Relaxed structures: Fm-3m LiF(100) on F-43m ErNiSb(100)

5 cells of LiF(100) on 2 of ErNiSb(100), with [031] along [001]; the film is strained by −0.3% and −0.3% in the plane and +0.4% along its normal. The learned potential PET-MAD placed the film on the substrate, for up to three pairs of terminations. DFT then relaxed up to 6 Å on each side of the interface, with the rest of the substrate held and the rest of the film rigid, and the same atoms of each slab alone.

The interface (16 Er, 45 F, 45 Li, 16 Ni and 16 Sb atoms), relaxed in r2SCAN+rVV10:
138
Lattice="4.4206 4.4206 0 -4.4206 4.4206 0 0 0 56" pbc="T T F"
Ni 0.001 6.634 6.815
Er -2.128 2.213 8.025
Er 2.125 2.214 8.025
Sb -0.003 4.434 7.995
Sb -0.002 8.832 7.992
Ni -2.21 4.424 9.61
Ni 2.21 4.423 9.61
Sb -2.205 2.211 11.177
Sb 2.2 2.211 11.178
Er -0.002 4.428 11.18
Er -0.001 8.835 11.18
Ni 0 2.21 12.765
Ni 0 6.631 12.765
Sb 0 0 14.328
Er -2.21 2.21 14.328
Er 2.21 2.21 14.328
Sb 0 4.421 14.328
Ni -2.21 4.421 15.891
Ni 2.21 4.421 15.891
Er 0 0 17.454
Sb -2.21 2.21 17.454
Sb 2.21 2.21 17.454
Er 0 4.421 17.454
Ni 0 2.21 19.016
Ni 0 6.631 19.016
Sb 0 0 20.579
Er -2.21 2.21 20.579
Er 2.21 2.21 20.579
Sb 0 4.421 20.579
Ni -2.21 4.421 22.142
Ni 2.21 4.421 22.142
Er 0 0 23.705
Sb -2.21 2.21 23.705
Sb 2.21 2.21 23.705
Er 0 4.421 23.705
Ni 0 2.21 25.268
Ni 0 6.631 25.268
Er -2.2 2.211 26.814
Er 2.2 2.21 26.813
Sb -0.003 4.43 26.837
Sb 0.004 8.832 26.837
Ni -2.211 4.42 28.365
Ni 2.211 4.421 28.351
Sb -2.202 2.249 29.937
Sb -2.217 6.593 29.934
Er 0.059 4.499 29.954
Er -0.059 8.763 29.956
Ni 0.002 2.212 31.143
F 3.61 4.027 32.859
F 0.827 4.811 32.871
Li 1.852 3.071 32.974
Li 2.582 5.767 32.98
Li 0.008 6.629 32.996
F 0.007 2.208 33.185
F -2.662 3.1 33.242
Li -0.94 3.983 33.233
Li -3.466 4.854 33.232
F -1.744 5.738 33.24
Li 0.007 2.208 35.138
Li -2.657 3.065 35.139
F 1.787 3.123 35.106
Li 3.541 3.975 35.139
Li 0.894 4.862 35.136
F 2.648 5.713 35.105
Li -1.75 5.773 35.138
F 0.006 6.629 35.133
F -0.857 3.974 35.157
F -3.551 4.863 35.157
F 0.006 2.208 37.124
F -2.643 3.088 37.126
Li 1.774 3.096 37.117
Li -0.878 3.978 37.121
F 3.542 3.975 37.121
Li -3.529 4.859 37.121
F 0.892 4.862 37.12
F -1.765 5.749 37.127
Li 2.66 5.74 37.117
Li 0.007 6.629 37.119
Li 0.007 2.208 39.115
Li -2.645 3.092 39.115
F 1.775 3.092 39.115
F -0.877 3.976 39.115
Li 3.543 3.976 39.115
F -3.529 4.86 39.115
Li 0.891 4.86 39.115
Li -1.761 5.745 39.115
F 2.659 5.745 39.115
F 0.007 6.629 39.115
F 0.007 2.208 41.107
F -2.645 3.092 41.107
Li 1.775 3.092 41.107
Li -0.877 3.976 41.107
F 3.543 3.976 41.107
Li -3.529 4.86 41.107
F 0.891 4.86 41.107
F -1.761 5.745 41.107
Li 2.659 5.745 41.107
Li 0.007 6.629 41.107
Li 0.007 2.208 43.099
Li -2.645 3.092 43.099
F 1.775 3.092 43.099
F -0.877 3.976 43.099
Li 3.543 3.976 43.099
F -3.529 4.86 43.099
Li 0.891 4.86 43.099
Li -1.761 5.745 43.099
F 2.659 5.745 43.099
F 0.007 6.629 43.099
F 0.007 2.208 45.091
F -2.645 3.092 45.091
Li 1.775 3.092 45.091
Li -0.877 3.976 45.091
F 3.543 3.976 45.091
Li -3.529 4.86 45.091
F 0.891 4.86 45.091
F -1.761 5.745 45.091
Li 2.659 5.745 45.091
Li 0.007 6.629 45.091
Li 0.011 2.21 47.096
Li -2.641 3.094 47.096
F 1.778 3.092 47.085
F -0.875 3.976 47.085
Li 3.547 3.978 47.096
F -3.527 4.86 47.085
Li 0.895 4.862 47.096
Li -1.757 5.746 47.096
F 2.662 5.745 47.085
F 0.01 6.629 47.085
Li 1.777 3.092 49.033
Li -0.875 3.976 49.033
Li -3.528 4.86 49.033
Li 2.661 5.744 49.033
Li 0.009 6.628 49.033
F 0.011 2.208 49.115
F -2.641 3.093 49.115
F 3.548 3.977 49.115
F 0.895 4.861 49.115
F -1.757 5.745 49.115

The strained slab of Fm-3m LiF(100) alone (45 F and 45 Li atoms), relaxed in r2SCAN+rVV10:
90
Lattice="4.4206 4.4206 0 -4.4206 4.4206 0 0 0 30.24" pbc="T T F"
F 0.012 2.204 7.126
F -2.64 3.088 7.126
F 3.549 3.973 7.126
F 0.896 4.857 7.126
F -1.756 5.741 7.126
Li 1.779 3.088 7.185
Li -0.873 3.972 7.185
Li -3.526 4.856 7.185
Li 2.663 5.74 7.185
Li 0.011 6.624 7.185
Li 0.01 2.204 9.132
Li -2.642 3.088 9.132
F 1.78 3.088 9.145
F -0.873 3.973 9.145
Li 3.547 3.972 9.132
F -3.525 4.857 9.145
Li 0.894 4.856 9.132
Li -1.758 5.74 9.132
F 2.664 5.741 9.145
F 0.012 6.625 9.145
F 0.011 2.205 11.133
F -2.642 3.089 11.133
Li 1.777 3.088 11.135
Li -0.875 3.972 11.135
F 3.547 3.973 11.133
Li -3.527 4.857 11.135
F 0.895 4.857 11.133
F -1.758 5.741 11.133
Li 2.662 5.741 11.135
Li 0.009 6.625 11.135
Li 0.009 2.205 13.13
Li -2.643 3.089 13.13
F 1.778 3.089 13.13
F -0.875 3.973 13.13
Li 3.546 3.973 13.13
F -3.527 4.857 13.13
Li 0.894 4.857 13.13
Li -1.759 5.741 13.13
F 2.662 5.741 13.13
F 0.009 6.625 13.13
F 0.009 2.205 15.122
F -2.643 3.089 15.122
Li 1.778 3.089 15.122
Li -0.875 3.973 15.122
F 3.546 3.973 15.122
Li -3.527 4.857 15.122
F 0.894 4.857 15.122
F -1.759 5.741 15.122
Li 2.662 5.741 15.122
Li 0.009 6.625 15.122
Li 0.009 2.205 17.114
Li -2.643 3.089 17.114
F 1.778 3.089 17.114
F -0.875 3.973 17.114
Li 3.546 3.973 17.114
F -3.527 4.857 17.114
Li 0.894 4.857 17.114
Li -1.759 5.741 17.114
F 2.662 5.741 17.114
F 0.009 6.625 17.114
F 0.009 2.205 19.106
F -2.643 3.089 19.106
Li 1.778 3.089 19.106
Li -0.875 3.973 19.106
F 3.546 3.973 19.106
Li -3.527 4.857 19.106
F 0.894 4.857 19.106
F -1.759 5.741 19.106
Li 2.662 5.741 19.106
Li 0.009 6.625 19.106
Li 0.014 2.207 21.11
Li -2.639 3.091 21.11
F 1.78 3.089 21.099
F -0.872 3.973 21.099
Li 3.55 3.975 21.11
F -3.524 4.857 21.099
Li 0.898 4.859 21.11
Li -1.755 5.743 21.11
F 2.664 5.741 21.099
F 0.012 6.625 21.099
Li 1.779 3.089 23.047
Li -0.873 3.973 23.047
Li -3.525 4.857 23.047
Li 2.663 5.741 23.047
Li 0.011 6.625 23.047
F 0.014 2.205 23.129
F -2.639 3.09 23.129
F 3.55 3.974 23.129
F 0.898 4.858 23.129
F -1.754 5.742 23.129
